Relaxed structures from a DFT study of interstitial Ir in Al3Ir (P63/mmc)

They can include metastable forms and reference structures, such as a clean host or a free molecule. Learned potentials proposed many of the starting structures, and made any amorphous part.

A periodic cell (Al144Ir49), relaxed in r2SCAN:
193
Lattice="12.8153 -7.3989 0 0 14.7978 0 0 0 15.4911" pbc="T T T"
Al 4.296 -2.451 0.642
Al 10.76 1.163 0.604
Al 6.363 1.321 0.641
Al 8.521 4.945 0.642
Al 2.059 8.56 0.603
Al 6.452 8.721 0.642
Al 8.361 -2.41 0.7
Al 1.883 1.059 0.657
Al 4.458 4.992 0.708
Al 10.947 8.457 0.651
Al 0.001 12.502 0.693
Al 0.001 5.111 0.766
Al 10.579 -3.73 1.074
Al 2.241 3.674 1.084
Ir 0.006 2.617 1.692
Ir 6.253 -1.154 1.903
Ir 10.583 -1.183 1.929
Al 10.693 3.713 1.867
Ir 2.234 6.221 1.929
Ir 6.568 6.246 1.901
Ir 10.734 6.159 1.936
Al 8.669 7.48 1.947
Ir 0 9.885 1.917
Al 2.125 11.107 1.862
Ir 2.086 13.548 1.932
Al 8.454 -0.011 1.959
Al 4.147 0.08 1.96
Ir 4.365 2.513 1.988
Ir 8.532 2.491 1.951
Al 4.365 7.387 1.966
Ir 4.287 9.889 1.952
Ir 8.454 9.914 1.989
Al 6.388 -3.617 2.117
Al 6.43 3.783 2.119
Al 0.001 7.388 2.243
Al 0.007 0.163 2.544
Al 10.518 1.328 3.186
Al 2.299 8.729 3.185
Al 10.638 -5.722 3.32
Al 4.183 -2.403 3.274
Al 6.397 1.17 3.262
Al 2.173 1.724 3.325
Al 8.632 5.001 3.274
Al 6.426 8.569 3.263
Al 0.004 12.173 3.343
Al 11.585 -3.136 3.352
Al 8.99 -2.614 3.402
Al 1.21 4.279 3.354
Al 3.8 4.769 3.411
Al 6.497 -1.381 4.448
Al 11.465 -0.756 4.409
Al 6.312 6.015 4.444
Al 1.355 6.648 4.411
Al 0 9.14 4.414
Ir 12.801 -5.172 4.477
Al 2.092 -1.077 4.466
Al 8.508 2.49 4.521
Al 10.726 6.309 4.472
Al 4.312 9.887 4.522
Al 4.425 2.423 4.575
Al 8.4 9.826 4.573
Al 10.638 -3.764 5.646
Al 2.182 3.641 5.629
Al 8.625 -0.103 5.68
Al 10.749 3.745 5.675
Al 4.191 7.297 5.685
Al 2.07 11.148 5.67
Al 4.359 -0.072 5.797
Al -0.001 0.114 5.771
Ir 6.498 1.154 5.818
Ir 10.665 1.281 5.797
Ir 8.561 4.873 5.824
Ir 0.002 4.961 5.823
Al 8.455 7.324 5.791
Ir 6.318 8.555 5.819
Ir 2.152 8.684 5.797
Ir 4.26 12.274 5.824
Ir 8.413 -2.568 5.907
Ir 2.308 1.165 5.941
Al 6.481 3.613 5.943
Ir 4.408 4.833 5.909
Ir 10.504 8.558 5.947
Al 6.339 11.012 5.942
Ir 0.001 12.471 5.868
Al 0.002 7.414 6.651
Al 10.568 -1.404 7.024
Al 0.009 2.521 7.016
Al 2.248 5.989 7.025
Al 0.004 10.043 7.044
Al 2.143 -1.226 7.109
Al 6.45 -1.236 7.115
Al 8.647 2.399 7.135
Al 6.37 6.163 7.114
Al 10.672 6.174 7.113
Al 4.17 9.802 7.135
Al 8.596 -4.963 7.185
Al 4.217 2.442 7.185
Al 12.814 -2.46 8.328
Al 10.775 1.148 8.311
Al 2.045 8.544 8.311
Al 10.752 -6.182 8.4
Al 8.508 -2.499 8.419
Al 2.069 1.213 8.399
Al 6.425 1.243 8.366
Al 4.313 4.903 8.42
Al 8.53 4.912 8.358
Al 6.389 8.641 8.367
Al 4.288 12.314 8.358
Al 0 12.396 8.393
Al 0.002 7.371 9.44
Al 10.672 3.679 9.648
Al 2.146 11.079 9.645
Al 6.405 -3.695 9.747
Al 10.682 -3.714 9.675
Ir 10.622 -1.269 9.689
Ir 6.392 -1.228 9.693
Al 4.261 0 9.671
Al 8.537 0.009 9.666
Ir 0.002 2.451 9.681
Ir 4.286 2.461 9.743
Ir 8.525 2.472 9.698
Al 2.136 3.686 9.67
Al 6.413 3.704 9.748
Ir 2.197 6.13 9.689
Ir 6.427 6.17 9.694
Ir 10.681 6.152 9.71
Al 4.282 7.408 9.671
Al 8.557 7.398 9.668
Ir 0.001 9.911 9.686
Ir 4.292 9.872 9.698
Ir 8.532 9.86 9.744
Ir 2.137 13.551 9.708
Al 0.001 14.787 9.769
Al 10.648 -6.144 11.02
Al 8.566 -2.452 11.024
Al 6.388 1.22 11.015
Al 10.707 1.2 10.956
Al 2.168 1.259 11.02
Al 4.25 4.945 11.026
Al 8.579 4.941 11.006
Al 0.003 4.981 10.958
Al 2.111 8.601 10.956
Al 6.433 8.619 11.016
Al 0.002 12.284 11.013
Al 4.239 12.338 11.006
Al 6.408 -1.263 12.246
Al 2.107 -1.202 12.247
Al -0.001 2.515 12.229
Al 8.543 2.464 12.245
Al 6.409 6.137 12.246
Al 10.712 6.196 12.248
Al 0.001 9.82 12.238
Al 4.276 9.861 12.245
Al 8.542 -4.888 12.307
Al 10.709 -1.253 12.261
Al 4.278 2.508 12.306
Al 2.109 6.15 12.261
Al 4.284 0.01 13.543
Al 8.558 0.014 13.547
Ir 2.152 1.185 13.546
Ir 10.684 1.259 13.536
Al 10.688 3.707 13.515
Ir 0.003 4.989 13.499
Al 4.26 7.413 13.55
Al 8.534 7.408 13.541
Ir 10.667 8.582 13.545
Ir 2.134 8.659 13.535
Al 2.13 11.106 13.513
Ir 8.461 -2.421 13.552
Al 0.002 0.023 13.623
Ir 6.428 1.234 13.563
Al 6.426 3.693 13.639
Ir 8.56 4.935 13.567
Ir 4.356 4.977 13.554
Al 0.001 7.419 13.635
Ir 6.39 8.633 13.563
Al 6.392 11.092 13.639
Ir 0.001 12.345 13.57
Ir 4.258 12.334 13.566
Al 10.652 -3.689 13.732
Al 2.167 3.712 13.725
Al 0.007 2.604 14.794
Al 10.619 -1.319 14.902
Al 6.375 -1.158 14.864
Al 8.583 2.455 14.896
Al 2.199 6.079 14.902
Al 10.656 6.12 14.866
Al 6.443 6.241 14.863
Al 4.235 9.856 14.897
Al 0.002 9.962 14.889
Al 2.161 13.519 14.865
Al 8.655 -4.932 14.953
Al 4.164 2.471 14.953

A periodic cell (Al144Ir49), relaxed in r2SCAN:
193
Lattice="12.8153 -7.3989 0 0 14.7978 0 0 0 15.4911" pbc="T T T"
Al 4.165 -2.287 0.537
Al 6.202 1.24 0.537
Al 10.69 1.279 0.644
Al 8.695 4.966 0.572
Al 2.185 8.49 0.572
Al 6.376 8.605 0.644
Al 10.545 -5.969 0.722
Al 8.684 -2.544 0.662
Al 12.58 -2.443 0.721
Al 2.29 1.148 0.747
Al 12.761 4.765 0.681
Al 4.392 5.068 0.681
Ir 0.041 2.447 1.527
Al 2.192 3.75 1.643
Al 12.802 7.331 1.643
Al 6.389 -3.663 1.858
Ir 6.38 -1.214 1.942
Al 8.506 0.003 1.859
Ir 12.809 2.438 1.944
Ir 4.34 2.483 1.941
Al 6.455 3.713 1.892
Ir 6.432 6.191 1.944
Al 2.151 11.056 1.892
Ir 2.158 13.502 1.941
Ir 8.518 -4.896 1.962
Ir 10.638 -1.224 1.962
Al 12.805 -0.031 1.995
Ir 8.571 2.46 1.964
Ir 10.649 6.125 2.002
Ir 2.159 6.218 2.002
Al 8.568 7.428 1.995
Ir 4.293 9.85 1.964
Al 4.245 0.019 2.13
Al 10.683 3.683 2.063
Al 4.291 7.41 2.063
Al 10.8 -3.766 2.376
Al 6.457 1.256 3.214
Al 8.491 4.942 3.238
Al 2.104 8.677 3.238
Al 4.279 12.283 3.214
Al 8.526 -2.453 3.27
Al 10.649 1.191 3.273
Al 1.786 1.438 3.32
Al 4.189 4.842 3.283
Al 6.432 8.685 3.273
Al 0.04 12.454 3.284
Al 10.91 -6.279 3.363
Al 0.216 4.794 3.362
Ir 12.648 -4.834 4.441
Al 6.388 -1.218 4.484
Al 10.757 -1.248 4.501
Al 2.229 -1.147 4.479
Al 4.246 2.348 4.479
Al 8.548 2.488 4.512
Al 12.78 2.537 4.497
Al 10.592 6.111 4.546
Al 6.331 6.166 4.497
Al 2.142 6.273 4.546
Al 8.598 9.81 4.501
Al 4.258 9.856 4.512
Al 12.782 -7.271 5.573
Al 2.011 3.669 5.573
Al 10.742 -3.732 5.664
Ir 4.321 -2.476 5.789
Ir 8.576 -2.482 5.815
Al 8.586 -0.016 5.785
Al 12.813 0.1 5.849
Ir 6.444 1.2 5.789
Ir 10.67 1.301 5.823
Al 6.339 3.663 5.793
Ir 4.205 4.923 5.822
Ir 8.466 4.896 5.805
Ir 12.794 5 5.822
Al 8.458 7.356 5.849
Ir 6.347 8.611 5.823
Ir 2.131 8.723 5.805
Al 6.446 11.074 5.785
Al 2.136 11.181 5.793
Al 4.313 -0.02 5.907
Ir 2.214 1.192 5.888
Al 10.655 3.746 5.887
Al 4.222 7.402 5.887
Ir 12.812 -2.294 5.951
Ir 10.531 8.554 5.951
Al 12.812 -4.928 7.022
Al 8.596 -4.938 7.139
Al 6.464 -1.262 7.113
Al 10.713 -1.271 7.139
Al 2.029 -1.148 7.122
Al 4.147 2.522 7.122
Al 8.511 2.452 7.132
Al 6.367 6.118 7.137
Al 0.024 9.929 7.137
Al 4.271 9.906 7.132
Al 2.085 6.076 7.157
Al 10.734 6.26 7.157
Al 4.242 -2.402 8.328
Al 6.34 1.231 8.328
Al 8.588 4.942 8.35
Al 2.153 8.594 8.35
Al 10.755 -6.13 8.433
Al 8.579 -2.483 8.378
Al 10.689 1.246 8.368
Al 2.06 1.28 8.433
Al 0.01 4.854 8.433
Al 4.214 4.932 8.415
Al 12.79 4.987 8.415
Al 6.404 8.622 8.368
Al 6.409 -3.693 9.637
Al 8.542 0 9.637
Al 6.419 3.711 9.64
Al 2.135 11.088 9.641
Ir 8.524 -4.916 9.702
Ir 12.777 -4.907 9.659
Ir 6.415 -1.234 9.661
Ir 10.659 -1.22 9.702
Al 4.261 0.01 9.73
Al 12.806 -0.006 9.673
Ir 4.34 2.453 9.668
Ir 8.548 2.458 9.683
Al 10.685 3.681 9.739
Ir 10.619 6.116 9.69
Ir 2.152 6.248 9.69
Ir 6.421 6.178 9.677
Al 4.294 7.408 9.739
Al 8.548 7.415 9.674
Ir -0.001 9.852 9.678
Ir 4.284 9.87 9.683
Ir 2.185 13.517 9.668
Al 10.671 -3.691 9.766
Al 2.154 3.706 9.942
Al 0.007 14.784 9.942
Al 6.475 1.225 10.948
Al 4.315 12.283 10.948
Al 8.525 -2.453 11.03
Al 10.676 1.2 11.024
Al 2.071 1.274 11.044
Al 4.257 4.877 11.046
Al 8.473 4.911 10.976
Al 0.099 4.957 11.029
Al 10.711 8.539 11.029
Al 2.122 8.709 10.976
Al 6.438 8.657 11.024
Al 0.043 12.377 11.046
Al 8.629 -4.949 12.248
Al 10.739 -1.294 12.248
Al 6.353 -1.198 12.234
Al 12.795 2.517 12.247
Al 6.357 6.163 12.247
Al 12.72 -4.874 12.325
Al 2.365 -1.22 12.267
Al 4.377 2.266 12.267
Al 8.55 2.467 12.257
Al 10.53 6.018 12.289
Al 2.192 6.374 12.289
Al 4.278 9.865 12.257
Al 2.233 3.781 12.663
Al 12.796 7.279 12.663
Al 6.473 -3.712 13.494
Ir 4.386 -2.479 13.497
Al 8.59 -0.045 13.494
Ir 6.479 1.146 13.497
Ir 2.152 1.227 13.544
Ir 8.44 4.845 13.528
Ir 0.001 5.047 13.533
Ir 10.584 8.579 13.533
Ir 2.163 8.77 13.528
Ir 8.625 -2.51 13.59
Ir 10.693 1.226 13.586
Al 6.333 3.615 13.598
Ir 12.762 4.838 13.57
Ir 4.331 5.031 13.57
Al 8.522 7.318 13.606
Al 0.062 7.463 13.605
Ir 6.423 8.629 13.586
Al 2.175 11.21 13.598
Al 10.616 3.689 13.706
Al 4.252 7.464 13.706
Al 10.767 -3.746 13.754
Al 4.285 -0.005 13.815
Al 12.701 -6.266 14.883
Al 6.507 -1.288 14.883
Al 10.677 -1.164 14.863
Al 8.47 2.409 14.9
Al 3.762 2.866 14.887
Al 1.102 3.237 14.883
Al 2.138 5.693 14.93
Al 6.463 6.135 14.866
Al 11.094 6.407 14.93
Al 0.057 9.837 14.866
Al 8.485 9.838 14.862
Al 4.288 9.963 14.9
Al 1.536 13.812 14.887

A periodic cell (Al144Ir49), relaxed in r2SCAN:
193
Lattice="12.8153 -7.3989 0 0 14.7978 0 0 0 15.4911" pbc="T T T"
Al 10.704 -6.153 0.636
Al 4.276 -2.454 0.619
Al 8.552 -2.477 0.619
Al 12.747 -2.427 0.562
Al 2.136 1.154 0.563
Al 6.384 1.246 0.636
Al 10.692 1.23 0.619
Al 8.535 4.922 0.619
Al 12.811 4.945 0.619
Al 4.341 4.971 0.562
Al 2.136 8.605 0.636
Al 6.395 8.63 0.619
Al 2.136 3.699 1.315
Ir 12.754 -4.968 1.902
Ir 8.543 -4.926 1.941
Al 6.408 -3.7 1.929
Ir 6.403 -1.238 1.941
Ir 10.644 -1.213 1.918
Al 8.522 0.012 1.92
Ir 4.334 2.431 1.901
Ir 8.545 2.473 1.941
Ir 12.809 2.464 1.941
Al 10.68 3.699 1.929
Ir 2.136 6.237 1.902
Ir 6.444 6.186 1.917
Ir 10.685 6.161 1.941
Al 8.565 7.411 1.92
Ir 4.279 9.862 1.941
Al 2.136 11.073 1.92
Ir 2.136 13.522 1.918
Al 10.675 -3.686 1.986
Al 4.262 -0.011 1.988
Al 12.801 -0.003 1.987
Al 6.412 3.713 1.988
Al 4.286 7.395 1.986
Al 0.01 14.787 1.988
Al 2.137 1.234 3.213
Al 0.002 4.931 3.211
Al 4.27 4.931 3.211
Al 10.697 -6.156 3.269
Al 8.536 -2.459 3.252
Al 6.391 1.242 3.269
Al 10.668 1.236 3.252
Al 8.552 4.941 3.252
Al 2.136 8.611 3.269
Al 6.419 8.635 3.252
Al 0.003 12.319 3.252
Al 4.269 12.32 3.252
Ir 2.136 3.698 3.871
Al 2.136 -1.214 4.476
Al 6.419 -1.237 4.493
Al 10.697 -1.244 4.476
Al 0.003 2.466 4.533
Al 4.27 2.467 4.533
Al 8.552 2.458 4.493
Al 2.136 6.162 4.533
Al 6.39 6.155 4.475
Al 10.668 6.162 4.493
Al 0.003 9.876 4.493
Al 4.269 9.876 4.493
Al 8.535 9.857 4.493
Al 6.408 -3.7 5.816
Al 10.675 -3.714 5.758
Ir 4.278 -2.465 5.804
Ir 8.542 -2.474 5.804
Ir 12.753 -2.431 5.842
Al 4.286 0.003 5.756
Al 8.565 -0.013 5.824
Ir 2.136 1.161 5.844
Ir 6.444 1.212 5.827
Ir 10.685 1.237 5.804
Al 6.412 3.685 5.758
Al 10.679 3.699 5.816
Ir 8.545 4.925 5.803
Ir 12.809 4.934 5.804
Ir 4.333 4.968 5.842
Al 0.01 7.409 5.759
Al 4.262 7.409 5.758
Al 8.522 7.386 5.824
Al 12.801 7.401 5.758
Ir 6.402 8.636 5.804
Ir 10.644 8.611 5.827
Ir 2.136 8.673 5.827
Al 2.136 11.123 5.825
Al 2.136 3.699 6.428
Al 8.552 -4.924 7.126
Al 2.136 -1.207 7.109
Al 6.395 -1.231 7.126
Al 10.703 -1.247 7.109
Al 8.535 2.475 7.126
Al 12.811 2.454 7.126
Al 6.384 6.152 7.109
Al 10.692 6.168 7.126
Al 4.276 9.852 7.126
Al 12.748 -4.973 7.183
Al 4.339 2.425 7.182
Al 2.136 6.244 7.183
Al 2.136 1.242 8.342
Al 0.009 4.927 8.341
Al 4.263 4.926 8.341
Al 8.547 -2.451 8.359
Al 6.438 1.215 8.393
Al 10.668 1.222 8.359
Al 8.54 4.948 8.359
Al 6.42 8.621 8.359
Al 10.649 8.614 8.393
Al 2.136 8.667 8.393
Al 0.016 12.326 8.359
Al 4.257 12.326 8.359
Al 2.136 3.699 9.32
Ir 12.777 -4.956 9.729
Ir 8.541 -4.93 9.682
Al 6.408 -3.7 9.669
Al 10.677 -3.69 9.677
Ir 6.406 -1.238 9.682
Ir 10.665 -1.225 9.667
Al 4.265 -0.007 9.677
Al 8.536 0.004 9.713
Al 12.806 -0.003 9.677
Ir 4.31 2.443 9.729
Ir 8.547 2.469 9.681
Ir 12.811 2.467 9.682
Al 6.41 3.709 9.677
Al 10.68 3.699 9.669
Ir 2.136 6.21 9.729
Ir 6.422 6.173 9.667
Ir 10.681 6.161 9.682
Al 4.281 7.395 9.677
Al 8.552 7.403 9.713
Ir 4.276 9.866 9.681
Al 2.136 11.089 9.713
Ir 2.136 13.548 9.667
Al 0.008 14.79 9.677
Al 10.719 -6.143 11.024
Al 4.273 -2.467 10.998
Al 8.543 -2.467 10.998
Al 10.68 1.234 10.998
Al 2.136 1.312 10.96
Al 6.368 1.255 11.024
Al 0.069 4.893 10.96
Al 4.203 4.893 10.96
Al 8.544 4.931 10.998
Al 2.136 8.586 11.024
Al 6.407 8.633 10.998
Al -0.001 12.331 10.998
Al 8.543 -4.932 12.238
Al 10.72 -1.256 12.212
Al 2.136 -1.188 12.212
Al 6.407 -1.235 12.238
Al 8.544 2.467 12.238
Al 6.368 6.142 12.212
Al 10.68 6.164 12.238
Al -0.001 9.865 12.238
Al 4.273 9.865 12.238
Al 0.068 2.505 12.276
Al 4.204 2.505 12.276
Al 2.136 6.087 12.276
Ir 12.777 -2.444 13.507
Al 8.552 -0.005 13.522
Ir 2.136 1.188 13.507
Ir 4.311 4.955 13.507
Al 8.536 7.394 13.522
Al 2.136 11.107 13.522
Al 6.408 -3.7 13.567
Al 10.677 -3.71 13.559
Ir 4.276 -2.468 13.554
Ir 8.541 -2.47 13.554
Al 4.282 0.003 13.559
Ir 6.422 1.225 13.569
Ir 10.681 1.237 13.554
Al 6.41 3.689 13.559
Al 10.68 3.699 13.567
Ir 8.547 4.929 13.554
Ir 12.811 4.931 13.554
Al 0.008 7.405 13.559
Al 4.265 7.405 13.559
Al 12.806 7.402 13.559
Ir 2.136 8.648 13.569
Ir 6.406 8.636 13.554
Ir 10.665 8.623 13.569
Al 2.136 3.699 13.914
Al 10.649 -1.216 14.843
Al 6.439 6.183 14.843
Al 2.136 13.529 14.843
Al 6.42 -1.222 14.877
Al 8.54 2.45 14.877
Al 0.01 2.471 14.895
Al 4.263 2.471 14.895
Al 2.136 6.155 14.895
Al 10.667 6.176 14.877
Al 8.548 9.849 14.877
Al 0.016 9.87 14.877
Al 4.256 9.87 14.877

A periodic cell (Al144Ir49), relaxed in r2SCAN:
193
Lattice="12.8153 -7.3989 0 0 14.7978 0 0 0 15.4911" pbc="T T T"
Al 10.574 -6.099 0.587
Al 8.555 -2.459 0.64
Al 4.24 -2.442 0.643
Al 6.409 1.229 0.64
Al 10.676 1.243 0.64
Al 2.247 1.3 0.587
Al 0.003 4.896 0.643
Al 4.267 4.94 0.64
Al 8.582 4.957 0.643
Al 2.145 8.642 0.64
Al 6.412 8.628 0.64
Al 0.003 12.211 0.587
Al 0.003 0.004 1.036
Ir 8.517 -4.911 1.946
Al 6.388 -3.682 1.943
Ir 2.198 -1.263 1.878
Al 8.546 0.004 1.947
Ir 0.003 2.539 1.878
Ir 4.304 2.488 1.945
Al 6.433 3.717 1.943
Ir 10.623 6.136 1.878
Al 0.003 7.377 1.943
Al 4.275 7.403 1.947
Ir 0.003 9.836 1.946
Al 10.675 -3.691 2.008
Ir 6.416 -1.224 1.955
Ir 10.676 -1.227 1.956
Al 4.282 0.009 2.008
Ir 8.548 2.464 1.955
Al 2.147 3.708 2.008
Al 10.683 3.695 2.008
Ir 2.146 6.172 1.955
Ir 6.405 6.175 1.955
Al 8.539 7.408 2.008
Ir 4.273 9.863 1.955
Al 2.139 11.094 2.008
Al 10.651 -6.144 3.269
Al 8.539 -2.456 3.271
Al 4.242 -2.443 3.287
Al 6.419 1.24 3.271
Al 10.681 1.228 3.271
Al 2.17 1.256 3.268
Al 0.003 4.899 3.287
Al 4.282 4.943 3.271
Al 8.579 4.956 3.287
Al 2.14 8.627 3.271
Al 6.402 8.639 3.271
Al 0.003 12.299 3.269
Ir 0.003 0.004 3.436
Al 8.539 -4.924 4.517
Al 2.076 -1.193 4.495
Al 6.413 -1.245 4.508
Al 10.695 -1.219 4.508
Al 0.003 2.398 4.495
Al 4.282 2.475 4.517
Al 8.531 2.476 4.508
Al 2.127 6.18 4.508
Al 6.408 6.154 4.508
Al 10.745 6.206 4.495
Al 0.003 9.861 4.517
Al 4.29 9.875 4.508
Al 10.701 -3.69 5.764
Ir 4.314 -2.485 5.844
Ir 8.553 -2.456 5.817
Al 4.27 -0.015 5.764
Al 8.546 0.004 5.824
Ir 6.413 1.228 5.817
Ir 10.673 1.24 5.817
Al 2.119 3.709 5.764
Al 10.668 3.717 5.764
Ir 4.268 4.943 5.817
Ir 8.508 4.914 5.844
Ir 0.003 4.982 5.844
Al 4.275 7.403 5.824
Al 8.551 7.383 5.764
Ir 2.148 8.639 5.817
Ir 6.408 8.627 5.817
Al 2.153 11.116 5.764
Ir 10.612 -6.121 5.932
Al 6.432 -3.708 5.866
Al 0.003 0.004 5.935
Ir 2.209 1.278 5.932
Al 6.389 3.691 5.866
Al 0.003 7.428 5.866
Ir 0.003 12.255 5.932
Al 8.582 -4.949 7.148
Al 10.674 -1.25 7.139
Al 2.155 -1.238 7.146
Al 6.396 -1.212 7.139
Al 0.003 2.489 7.146
Al 4.24 2.45 7.148
Al 8.569 2.474 7.139
Al 2.147 6.149 7.139
Al 6.425 6.187 7.139
Al 10.666 6.16 7.146
Al 0.003 9.91 7.148
Al 4.252 9.873 7.139
Al 10.705 -6.175 8.409
Al 4.28 -2.465 8.39
Al 8.527 -2.47 8.372
Al 2.116 1.224 8.409
Al 10.699 1.224 8.372
Al 6.414 1.258 8.372
Al 0.003 4.943 8.39
Al 4.295 4.929 8.372
Al 8.541 4.933 8.39
Al 2.122 8.623 8.372
Al 6.407 8.657 8.372
Al 0.003 12.362 8.409
Ir 8.532 -4.92 9.704
Al 6.397 -3.688 9.719
Al 10.676 -3.698 9.684
Ir 2.142 -1.231 9.718
Ir 6.408 -1.222 9.696
Ir 10.677 -1.235 9.696
Al 0.003 0.004 9.726
Al 4.275 0.011 9.684
Al 8.546 0.004 9.689
Ir 0.003 2.474 9.718
Ir 4.289 2.479 9.704
Ir 8.554 2.469 9.696
Al 2.145 3.701 9.684
Al 6.424 3.711 9.719
Al 10.688 3.7 9.684
Ir 2.144 6.164 9.696
Ir 6.413 6.177 9.696
Ir 10.679 6.168 9.718
Al 0.003 7.388 9.719
Al 4.275 7.403 9.689
Al 8.546 7.41 9.684
Ir 0.003 9.852 9.704
Ir 4.267 9.868 9.696
Al 2.133 11.099 9.684
Al 10.67 -6.155 11.009
Al 8.545 -2.462 11.013
Al 4.244 -2.444 11.027
Al 2.151 1.244 11.009
Al 6.412 1.238 11.013
Al 10.683 1.235 11.013
Al 0.003 4.901 11.027
Al 4.276 4.937 11.013
Al 8.577 4.955 11.027
Al 2.139 8.634 11.013
Al 6.409 8.637 11.013
Al 0.003 12.322 11.009
Al 8.552 -4.932 12.248
Al 4.269 2.467 12.248
Al 0.003 9.876 12.248
Al 2.083 -1.197 12.276
Al 6.411 -1.225 12.253
Al 10.679 -1.231 12.253
Al 0.003 2.406 12.276
Al 8.55 2.468 12.253
Al 2.143 6.168 12.253
Al 6.41 6.174 12.253
Al 10.738 6.202 12.276
Al 4.271 9.867 12.253
Ir 10.625 -6.129 13.518
Al 6.406 -3.693 13.544
Ir 2.196 1.27 13.518
Al 6.415 3.706 13.544
Al 0.003 7.398 13.544
Ir 0.003 12.27 13.518
Al 10.684 -3.685 13.573
Ir 4.283 -2.467 13.573
Ir 8.539 -2.457 13.572
Al 4.282 -0.003 13.573
Al 8.546 0.004 13.585
Ir 6.419 1.241 13.572
Ir 10.682 1.228 13.572
Al 2.137 3.713 13.573
Al 10.673 3.7 13.573
Ir 0.003 4.946 13.573
Ir 4.282 4.942 13.572
Ir 8.538 4.932 13.573
Al 4.275 7.403 13.585
Al 8.539 7.396 13.573
Ir 2.139 8.627 13.572
Ir 6.402 8.64 13.572
Al 2.148 11.099 13.573
Al 0.003 0.004 13.819
Al 8.5 -4.902 14.865
Al 2.104 -1.209 14.889
Al 6.405 -1.24 14.894
Al 10.695 -1.228 14.894
Al 0.003 2.43 14.889
Al 4.321 2.497 14.865
Al 8.54 2.481 14.894
Al 2.126 6.171 14.894
Al 6.416 6.159 14.894
Al 10.717 6.19 14.889
Al 0.003 9.816 14.865
Al 4.282 9.88 14.894
